Relaxed crystal structures

MgMoN2 (P63/mmc), relaxed in PBEsol:
{"group": "P6_3/mmc", "cell": {"a": 2.898, "c": 10.51}, "sites": [["Mg", "2a", 0, 0, 0], ["Mo", "2c", "1/3", "2/3", 0.25], ["N", "4f", "1/3", "2/3", 0.6281]]}
